Relaxed surfaces of CaO (Fm-3m)

Miller indices refer to the conventional cell with roughly a = 4.8 Å. A slab's termination, or an adsorbate's site, needn't be the most stable one. Unless it was free, the lattice is the bulk crystal's, which may come from another functional.

A (100) slab (4 Ca and 4 O atoms), relaxed in r2SCAN:
8
Lattice="3.3903 0 0 0 3.3903 0 0 0 22.2119" pbc="T T F"
Ca 0 0 7.541
O 1.695 1.695 7.563
O 0 0 9.893
Ca 1.695 1.695 9.906
Ca 0 0 12.306
O 1.695 1.695 12.319
O 0 0 14.649
Ca 1.695 1.695 14.671

A (100) slab with F added as an adsorbate (16 Ca, 1 F and 16 O atoms, net moment 1 μB), relaxed in r2SCAN with the first 16 atoms held:
33
Lattice="6.7806 0 0 0 6.7806 0 0 0 22.2119" pbc="T T F"
Ca 0 0 6.291
Ca 3.39 0 6.291
O 1.695 1.695 6.313
O 5.085 1.695 6.313
Ca 0 3.39 6.291
Ca 3.39 3.39 6.291
O 1.695 5.085 6.313
O 5.085 5.085 6.313
O 0 0 8.643
O 3.39 0 8.643
O 0 3.39 8.643
O 3.39 3.39 8.643
Ca 1.695 1.695 8.656
Ca 5.085 1.695 8.656
Ca 1.695 5.085 8.656
Ca 5.085 5.085 8.656
Ca 3.374 0 10.969
Ca 0.004 0 11.067
O 1.705 1.685 11.076
O 5.079 1.7 11.076
Ca 0.033 3.39 11.066
Ca 3.378 3.39 11.096
O 1.705 5.096 11.074
O 5.079 5.081 11.076
O 3.527 0 13.252
O 6.709 6.779 13.338
Ca 5.151 1.743 13.438
O 0.03 3.39 13.424
O 3.41 3.39 13.425
Ca 5.151 5.037 13.441
Ca 1.691 1.675 13.561
Ca 1.69 5.107 13.557
F 2.274 6.777 15.046
